Relaxed structures from a DFT study of O on Si's site at the coherent twin boundary on (111) in SiC (F-43m)

They can include metastable forms and reference structures, such as a clean host or a free molecule. Learned potentials proposed many of the starting structures, and made any amorphous part.

A guest at one site (C168OSi167), relaxed in r2SCAN:
336
Lattice="9.2414 -5.3355 0 0 10.671 0 0 0 35.2273" pbc="T T T"
Si 4.648 -2.681 0.003
Si 7.723 -2.68 -0.002
Si 6.185 5.326 -0.002
C 4.657 -2.687 1.898
C 7.728 -2.683 1.889
C 0.027 -0.013 1.884
C 3.11 -0.014 1.878
C 6.187 -0.011 1.882
C 1.564 2.652 1.882
C 4.651 2.659 1.874
C 7.729 2.659 1.882
C 0.024 5.317 1.874
C 3.105 5.322 1.882
C 6.19 5.323 1.889
C 1.569 7.988 1.878
Si 6.202 -3.579 2.538
Si 1.569 -0.904 2.505
Si 4.65 -0.903 2.513
Si 7.726 -0.903 2.51
Si 0.025 1.762 2.518
Si 3.114 1.768 2.497
Si 6.189 1.769 2.508
Si 1.564 4.43 2.508
Si 4.647 4.435 2.51
Si 7.73 4.437 2.518
Si 0.028 7.094 2.497
Si 3.109 7.099 2.513
C 1.57 -0.904 4.389
C 4.652 -0.906 4.4
C 7.725 -0.906 4.396
C 0.032 1.76 4.412
C 3.124 1.772 4.373
C 6.191 1.77 4.396
C 1.564 4.428 4.396
C 4.649 4.437 4.396
C 7.735 4.431 4.412
C 0.029 7.083 4.373
C 3.112 7.099 4.4
C 6.219 -3.588 4.452
Si 3.107 -1.792 5.022
Si 6.192 -1.795 5.036
Si 1.581 0.877 5.002
Si 4.651 0.878 5.021
Si 7.727 0.874 5.019
Si 0.022 3.544 5.029
Si 3.108 3.545 5.019
Si 6.186 3.548 5.029
Si 1.567 6.207 5.021
Si 4.652 6.21 5.036
Si 0.033 8.867 5.002
Si 7.781 -4.49 5.101
C 1.768 1.006 6.82
C 0.015 8.641 6.82
C 3.101 -1.788 6.907
C 6.175 -1.791 6.92
C 4.656 0.881 6.907
C 7.707 0.862 6.905
C 0.009 3.554 6.916
C 3.109 3.569 6.906
C 6.17 3.554 6.916
C 1.567 6.202 6.907
C 4.641 6.223 6.92
C 7.737 -4.464 7.078
Si 4.633 -2.673 7.548
Si 3.108 -0.014 7.536
Si 6.174 -0.011 7.543
Si 7.694 2.647 7.533
Si 1.557 2.688 7.533
Si 4.629 2.66 7.539
Si 0.013 5.336 7.539
Si 3.099 5.333 7.543
Si 1.568 7.99 7.536
Si 7.714 -2.645 7.583
Si 6.15 5.316 7.583
O 8.92 -5.148 7.804
C 9.112 -5.258 9.345
C 4.605 -2.656 9.44
C 3.055 0.009 9.422
C 6.139 0.013 9.435
C 9.226 0.016 9.433
C 1.524 2.697 9.419
C 4.601 2.677 9.433
C 7.67 2.671 9.419
C 3.06 5.351 9.435
C 1.522 8.025 9.422
C 7.677 -2.631 9.462
C 6.119 5.341 9.462
Si 1.498 0.917 9.988
Si 9.198 3.583 9.988
Si 7.626 -4.4 10.087
Si 3.059 -1.764 10.056
Si 6.135 -1.754 10.071
Si 9.228 -1.757 10.065
Si 4.595 0.901 10.054
Si 7.681 0.9 10.055
Si 3.063 3.573 10.055
Si 6.137 3.562 10.065
Si 1.519 6.244 10.054
Si 4.588 6.238 10.071
C 3.058 -1.763 11.942
C 9.223 -1.76 11.948
C 1.498 0.899 11.9
C 4.595 0.902 11.941
C 7.679 0.905 11.941
C 3.057 3.572 11.941
C 6.138 3.567 11.948
C 9.214 3.593 11.9
C 1.518 6.245 11.941
C 7.67 -4.426 11.958
C 6.136 -1.76 11.954
C 4.595 6.24 11.954
Si 1.513 -0.871 12.55
Si 6.13 -3.537 12.584
Si 9.218 -3.54 12.566
Si 4.595 -0.873 12.575
Si 7.681 -0.872 12.574
Si 3.048 1.789 12.553
Si 6.136 1.79 12.572
Si 9.218 1.804 12.552
Si 1.52 4.465 12.572
Si 4.597 4.459 12.574
Si 7.677 4.462 12.566
Si 3.056 7.132 12.575
C 1.517 -0.874 14.444
C 3.054 1.789 14.446
C 9.221 1.8 14.446
C 6.14 -3.542 14.466
C 9.223 -3.543 14.454
C 4.599 -0.875 14.461
C 7.683 -0.874 14.46
C 6.14 1.79 14.458
C 1.522 4.463 14.458
C 4.6 4.458 14.46
C 7.682 4.459 14.454
C 3.06 7.129 14.461
Si 9.222 -5.322 15.082
Si 4.6 -2.653 15.091
Si 7.683 -2.654 15.087
Si 3.057 0.013 15.081
Si 6.141 0.012 15.088
Si 9.223 0.018 15.081
Si 1.52 2.682 15.083
Si 4.598 2.678 15.081
Si 7.681 2.681 15.083
Si 3.062 5.35 15.088
Si 6.142 5.347 15.087
Si 1.52 8.02 15.081
C 9.226 -5.324 16.97
C 4.605 -2.656 16.976
C 7.687 -2.656 16.974
C 3.063 0.011 16.97
C 6.145 0.011 16.974
C 9.226 0.014 16.97
C 1.525 2.679 16.971
C 4.603 2.677 16.97
C 7.685 2.679 16.971
C 3.065 5.347 16.974
C 6.146 5.346 16.974
C 1.524 8.016 16.97
Si 7.687 -4.436 17.601
Si 3.064 -1.767 17.601
Si 6.147 -1.768 17.603
Si 9.227 -1.766 17.6
Si 1.525 0.9 17.6
Si 4.604 0.899 17.6
Si 7.686 0.901 17.601
Si 3.065 3.568 17.601
Si 6.145 3.566 17.6
Si 9.226 3.568 17.6
Si 1.526 6.237 17.6
Si 4.606 6.235 17.603
C 7.691 -4.438 19.488
C 3.069 -1.77 19.488
C 6.15 -1.77 19.49
C 9.231 -1.769 19.488
C 1.529 0.898 19.488
C 4.609 0.897 19.488
C 7.691 0.898 19.488
C 3.07 3.565 19.488
C 6.15 3.565 19.488
C 9.23 3.566 19.488
C 1.529 6.234 19.488
C 4.61 6.233 19.49
Si 6.151 -3.549 20.118
Si 9.231 -3.548 20.117
Si 1.53 -0.881 20.117
Si 4.61 -0.881 20.117
Si 7.691 -0.881 20.117
Si 3.07 1.786 20.117
Si 6.151 1.786 20.117
Si 9.231 1.787 20.117
Si 1.53 4.455 20.117
Si 4.611 4.454 20.117
Si 7.691 4.454 20.117
Si 3.07 7.122 20.117
C 6.155 -3.551 22.005
C 9.236 -3.551 22.005
C 1.534 -0.883 22.005
C 4.615 -0.884 22.005
C 7.696 -0.884 22.005
C 3.075 1.784 22.005
C 6.155 1.784 22.005
C 9.236 1.784 22.005
C 1.535 4.452 22.005
C 4.615 4.452 22.005
C 7.695 4.452 22.005
C 3.075 7.12 22.005
Si 9.236 -5.33 22.633
Si 4.616 -2.663 22.633
Si 7.696 -2.663 22.633
Si 3.075 0.005 22.633
Si 6.156 0.005 22.633
Si 9.237 0.005 22.633
Si 1.535 2.673 22.633
Si 4.616 2.673 22.633
Si 7.696 2.673 22.633
Si 3.076 5.341 22.633
Si 6.156 5.341 22.633
Si 1.535 8.009 22.633
C 4.62 -2.665 24.52
C 7.701 -2.665 24.52
C 0 0.003 24.52
C 3.08 0.003 24.52
C 6.161 0.003 24.52
C 1.54 2.67 24.52
C 4.62 2.67 24.52
C 7.701 2.67 24.52
C 0 5.338 24.52
C 3.08 5.338 24.52
C 6.161 5.338 24.52
C 1.54 8.006 24.52
Si 7.702 -4.444 25.154
Si 3.081 -1.776 25.153
Si 6.161 -1.776 25.154
Si 1.541 0.891 25.153
Si 4.621 0.891 25.153
Si 7.702 0.891 25.153
Si 0 3.559 25.153
Si 3.081 3.559 25.153
Si 6.161 3.559 25.153
Si 1.541 6.227 25.153
Si 4.621 6.227 25.154
Si 0 8.895 25.153
C 7.707 -4.447 27.047
C 3.086 -1.779 27.046
C 6.166 -1.779 27.046
C 1.546 0.888 27.046
C 4.626 0.888 27.046
C 7.707 0.888 27.046
C 0.005 3.556 27.046
C 3.086 3.556 27.046
C 6.166 3.556 27.046
C 1.546 6.224 27.046
C 4.626 6.224 27.046
C 0.006 8.892 27.046
Si 4.627 -2.669 27.673
Si 7.707 -2.669 27.673
Si 0.007 -0.001 27.673
Si 3.087 -0.001 27.673
Si 6.167 -0.001 27.673
Si 1.546 2.666 27.673
Si 4.627 2.667 27.673
Si 7.707 2.667 27.673
Si 0.006 5.334 27.673
Si 3.087 5.334 27.673
Si 6.167 5.334 27.673
Si 1.547 8.002 27.673
C 4.632 -2.672 29.561
C 7.712 -2.672 29.561
C 0.012 -0.004 29.56
C 3.092 -0.004 29.561
C 6.172 -0.004 29.56
C 1.551 2.663 29.56
C 4.632 2.664 29.56
C 7.712 2.664 29.56
C 0.011 5.331 29.56
C 3.091 5.331 29.56
C 6.172 5.332 29.561
C 1.552 7.999 29.561
Si 6.173 -3.562 30.19
Si 1.553 -0.894 30.19
Si 4.633 -0.894 30.19
Si 7.713 -0.894 30.19
Si 0.012 1.773 30.189
Si 3.092 1.774 30.189
Si 6.173 1.774 30.189
Si 1.552 4.441 30.189
Si 4.633 4.442 30.19
Si 7.714 4.442 30.189
Si 0.012 7.109 30.189
Si 3.093 7.109 30.19
C 6.178 -3.564 32.078
C 1.558 -0.897 32.078
C 4.638 -0.897 32.078
C 7.717 -0.896 32.078
C 0.017 1.77 32.077
C 3.097 1.771 32.077
C 6.178 1.772 32.076
C 1.556 4.438 32.076
C 4.637 4.439 32.078
C 7.718 4.439 32.077
C 0.017 7.107 32.077
C 3.098 7.106 32.078
Si 7.719 -4.454 32.706
Si 3.1 -1.788 32.707
Si 6.179 -1.787 32.708
Si 1.558 0.881 32.706
Si 4.639 0.882 32.705
Si 7.718 0.882 32.705
Si 0.017 3.548 32.705
Si 3.097 3.549 32.705
Si 6.179 3.551 32.705
Si 1.558 6.217 32.705
Si 4.638 6.217 32.708
Si 0.018 8.885 32.706
C 7.723 -4.457 34.595
C 3.107 -1.791 34.596
C 6.184 -1.789 34.597
C 1.562 0.878 34.593
C 4.643 0.88 34.591
C 7.723 0.88 34.593
C 0.02 3.544 34.592
C 3.101 3.546 34.593
C 6.184 3.549 34.592
C 1.562 6.213 34.591
C 4.643 6.214 34.597
C 0.023 8.883 34.593
Si 0.023 -0.011 35.222
Si 3.105 -0.012 35.22
Si 6.184 -0.01 35.222
Si 1.561 2.656 35.221
Si 4.645 2.659 35.217
Si 7.724 2.659 35.221
Si 0.022 5.322 35.217
Si 3.102 5.324 35.222
Si 1.565 7.991 35.22

A guest at one site (C168OSi167), relaxed in r2SCAN:
336
Lattice="9.2414 -5.3355 0 0 10.671 0 0 0 35.2273" pbc="T T T"
Si 0 0.024 -0.003
Si 7.703 2.692 0
Si 0 5.365 0.005
Si 1.538 8.027 0
C 4.615 -2.639 1.875
C 7.701 -2.637 1.879
C 0 0.028 1.885
C 3.077 0.027 1.884
C 6.159 0.026 1.884
C 1.54 2.699 1.879
C 4.626 2.696 1.875
C 7.703 2.697 1.891
C 0 5.375 1.9
C 3.082 5.362 1.884
C 6.165 5.362 1.884
C 1.538 8.033 1.891
Si 6.155 -3.525 2.498
Si 1.536 -0.861 2.519
Si 4.617 -0.863 2.51
Si 7.7 -0.859 2.515
Si 0 1.809 2.506
Si 3.086 1.81 2.498
Si 6.162 1.805 2.511
Si 1.541 4.477 2.515
Si 4.624 4.473 2.51
Si 7.705 4.474 2.519
Si 3.079 7.141 2.511
Si 0 7.159 2.539
C 6.147 -3.518 4.375
C 1.538 -0.855 4.414
C 4.615 -0.861 4.397
C 7.702 -0.856 4.401
C 0 1.81 4.39
C 3.094 1.817 4.375
C 6.165 1.806 4.398
C 1.54 4.479 4.401
C 4.626 4.474 4.397
C 7.703 4.481 4.414
C 3.076 7.141 4.398
C 0 7.178 4.453
Si 7.693 -4.407 5.004
Si 3.078 -1.755 5.031
Si 6.157 -1.749 5.022
Si 1.548 0.928 5.004
Si 4.623 0.917 5.021
Si 7.702 0.922 5.038
Si 0 3.584 5.024
Si 3.084 3.586 5.022
Si 6.163 3.581 5.031
Si 1.539 6.258 5.038
Si 4.619 6.253 5.021
Si 0 8.981 5.103
C 7.488 -4.309 6.822
C 1.753 1.026 6.822
C 3.081 -1.771 6.917
C 6.152 -1.746 6.908
C 4.643 0.906 6.907
C 7.707 0.906 6.921
C 0 3.578 6.908
C 3.089 3.59 6.909
C 6.161 3.565 6.917
C 1.534 6.241 6.921
C 4.598 6.241 6.907
C 0 8.93 7.08
Si 4.625 -2.659 7.54
Si 7.701 -2.639 7.537
Si 3.104 0.002 7.534
Si 6.166 0.015 7.544
Si 1.54 2.697 7.537
Si 4.616 2.676 7.54
Si 0 5.347 7.549
Si 6.137 5.338 7.534
Si 3.075 5.351 7.544
Si 7.677 2.666 7.585
Si 1.564 8.002 7.585
O 0 10.297 7.805
C 0 10.518 9.346
C 7.708 -2.696 9.423
C 3.095 -0.03 9.42
C 6.162 -0.027 9.436
C 1.533 2.639 9.423
C 4.616 2.644 9.434
C 0 5.314 9.442
C 3.079 5.308 9.436
C 6.146 5.305 9.42
C 4.625 7.98 9.434
C 7.683 2.627 9.463
C 1.558 7.962 9.463
Si 1.541 0.837 9.99
Si 7.7 6.173 9.99
Si 6.165 -1.808 10.056
Si 4.623 0.865 10.056
Si 7.695 0.852 10.072
Si 0 3.529 10.057
Si 3.076 3.527 10.056
Si 6.151 3.532 10.067
Si 1.547 6.188 10.072
Si 4.618 6.2 10.056
Si 0 8.803 10.089
Si 3.09 8.868 10.067
C 6.165 -1.809 11.942
C 1.525 0.846 11.902
C 4.62 0.86 11.942
C 0 3.528 11.943
C 3.076 3.527 11.942
C 6.156 3.53 11.95
C 4.621 6.196 11.942
C 7.716 6.182 11.901
C 3.086 8.866 11.95
C 7.7 0.857 11.956
C 1.542 6.193 11.956
C 0 8.853 11.959
Si 4.625 -0.918 12.574
Si 7.702 -0.921 12.577
Si 0 1.744 12.551
Si 3.072 1.744 12.554
Si 6.158 1.751 12.576
Si 1.539 4.415 12.577
Si 4.616 4.418 12.574
Si 7.7 4.416 12.567
Si 0 7.076 12.585
Si 3.083 7.086 12.576
Si 6.17 7.079 12.554
Si 1.541 9.751 12.567
C 0 1.75 14.445
C 3.074 1.749 14.447
C 6.167 7.084 14.447
C 4.624 -0.914 14.46
C 7.702 -0.916 14.462
C 6.159 1.754 14.461
C 1.539 4.42 14.462
C 4.618 4.421 14.46
C 7.701 4.422 14.455
C 0 7.087 14.467
C 3.082 7.089 14.461
C 1.541 9.757 14.455
Si 7.703 -2.695 15.082
Si 3.081 -0.025 15.084
Si 6.162 -0.024 15.089
Si 1.538 2.64 15.082
Si 4.616 2.642 15.083
Si 7.7 2.644 15.088
Si 0 5.309 15.092
Si 3.079 5.311 15.089
Si 6.161 5.31 15.084
Si 1.541 7.98 15.088
Si 4.625 7.977 15.083
Si 0 10.647 15.083
C 7.702 -2.69 16.971
C 3.081 -0.02 16.972
C 6.162 -0.02 16.976
C 1.539 2.646 16.971
C 4.618 2.647 16.971
C 7.7 2.649 16.975
C 0 5.315 16.978
C 3.08 5.316 16.976
C 6.161 5.315 16.972
C 1.541 7.984 16.975
C 4.624 7.982 16.971
C 0 10.651 16.972
Si 6.163 -1.798 17.602
Si 1.54 0.869 17.601
Si 4.62 0.87 17.602
Si 7.701 0.871 17.604
Si 0 3.536 17.602
Si 3.079 3.537 17.601
Si 6.159 3.538 17.601
Si 1.54 6.206 17.604
Si 4.621 6.206 17.602
Si 7.701 6.205 17.601
Si 0 8.874 17.602
Si 3.082 8.873 17.601
C 6.162 -1.793 19.489
C 1.54 0.875 19.489
C 4.621 0.875 19.49
C 7.701 0.875 19.491
C 0 3.542 19.49
C 3.08 3.542 19.489
C 6.16 3.543 19.489
C 1.54 6.211 19.491
C 4.621 6.211 19.49
C 7.701 6.21 19.489
C 0 8.879 19.49
C 3.082 8.878 19.489
Si 4.621 -0.903 20.118
Si 7.701 -0.903 20.119
Si 0 1.765 20.118
Si 3.08 1.765 20.118
Si 6.161 1.765 20.119
Si 1.54 4.433 20.119
Si 4.62 4.433 20.118
Si 7.701 4.433 20.118
Si 0 7.101 20.119
Si 3.081 7.101 20.119
Si 6.161 7.101 20.118
Si 1.541 9.768 20.118
C 4.621 -0.897 22.006
C 7.701 -0.897 22.006
C 0 1.77 22.006
C 3.08 1.77 22.006
C 6.161 1.77 22.006
C 1.54 4.438 22.006
C 4.62 4.438 22.006
C 7.701 4.438 22.006
C 0 7.106 22.007
C 3.081 7.106 22.006
C 6.161 7.106 22.006
C 1.541 9.773 22.006
Si 7.701 -2.675 22.634
Si 3.081 -0.007 22.634
Si 6.161 -0.007 22.634
Si 1.54 2.66 22.634
Si 4.621 2.661 22.634
Si 7.701 2.661 22.635
Si 0 5.328 22.635
Si 3.08 5.328 22.634
Si 6.161 5.328 22.634
Si 1.54 7.996 22.635
Si 4.621 7.996 22.634
Si 0 10.664 22.634
C 7.701 -2.67 24.522
C 3.081 -0.002 24.521
C 6.161 -0.002 24.522
C 1.54 2.666 24.522
C 4.621 2.666 24.522
C 7.701 2.666 24.522
C 0 5.334 24.522
C 3.08 5.334 24.522
C 6.161 5.333 24.521
C 1.54 8.001 24.522
C 4.621 8.001 24.522
C 0 10.669 24.521
Si 7.701 -4.447 25.155
Si 3.081 -1.78 25.155
Si 6.161 -1.78 25.155
Si 1.54 0.888 25.155
Si 4.621 0.888 25.155
Si 7.701 0.888 25.155
Si 0 3.556 25.155
Si 3.08 3.556 25.155
Si 6.161 3.556 25.155
Si 1.54 6.224 25.155
Si 4.621 6.224 25.155
Si 0 8.892 25.155
C 7.701 -4.442 27.048
C 3.08 -1.774 27.048
C 6.161 -1.774 27.048
C 1.54 0.894 27.048
C 4.621 0.894 27.048
C 7.701 0.894 27.048
C 0 3.562 27.048
C 3.081 3.562 27.048
C 6.161 3.562 27.048
C 1.54 6.229 27.048
C 4.621 6.229 27.048
C 0 8.897 27.048
Si 4.621 -2.662 27.675
Si 7.701 -2.662 27.675
Si 0 0.006 27.675
Si 3.08 0.005 27.675
Si 6.161 0.005 27.675
Si 1.54 2.673 27.675
Si 4.621 2.673 27.675
Si 7.701 2.673 27.675
Si 0 5.341 27.675
Si 3.081 5.341 27.675
Si 6.161 5.341 27.674
Si 1.54 8.009 27.675
C 4.621 -2.657 29.562
C 7.701 -2.657 29.562
C 0 0.011 29.562
C 3.08 0.011 29.562
C 6.161 0.011 29.562
C 1.54 2.679 29.562
C 4.621 2.678 29.562
C 7.701 2.679 29.562
C 0 5.347 29.562
C 3.081 5.346 29.562
C 6.161 5.346 29.562
C 1.54 8.014 29.562
Si 6.161 -3.545 30.191
Si 1.54 -0.877 30.191
Si 4.62 -0.878 30.191
Si 7.701 -0.877 30.191
Si 0 1.791 30.191
Si 3.08 1.79 30.191
Si 6.161 1.79 30.191
Si 1.54 4.458 30.191
Si 4.621 4.458 30.191
Si 7.702 4.458 30.191
Si 0 7.126 30.192
Si 3.08 7.126 30.191
C 6.161 -3.54 32.078
C 1.539 -0.872 32.078
C 4.62 -0.873 32.078
C 7.701 -0.872 32.079
C 0 1.797 32.079
C 3.08 1.795 32.078
C 6.161 1.795 32.079
C 1.54 4.464 32.079
C 4.622 4.463 32.078
C 7.702 4.464 32.078
C 0 7.131 32.08
C 3.08 7.13 32.079
Si 7.702 -4.428 32.707
Si 3.079 -1.761 32.706
Si 6.16 -1.761 32.706
Si 1.54 0.908 32.707
Si 4.62 0.906 32.707
Si 7.701 0.907 32.709
Si 0 3.577 32.709
Si 3.081 3.575 32.706
Si 6.162 3.575 32.706
Si 1.54 6.243 32.709
Si 4.621 6.242 32.707
Si 0 8.91 32.708
C 7.702 -4.423 34.594
C 3.077 -1.756 34.593
C 6.16 -1.756 34.593
C 1.539 0.913 34.594
C 4.62 0.911 34.594
C 7.701 0.913 34.598
C 0 3.585 34.598
C 3.082 3.58 34.593
C 6.164 3.579 34.593
C 1.54 6.248 34.598
C 4.622 6.246 34.594
C 0 8.915 34.596
Si 4.618 -2.644 35.219
Si 7.701 -2.642 35.221
Si 3.078 0.022 35.223
Si 6.16 0.023 35.223
Si 1.54 2.693 35.221
Si 4.623 2.691 35.219
Si 3.081 5.358 35.223
Si 6.163 5.358 35.223
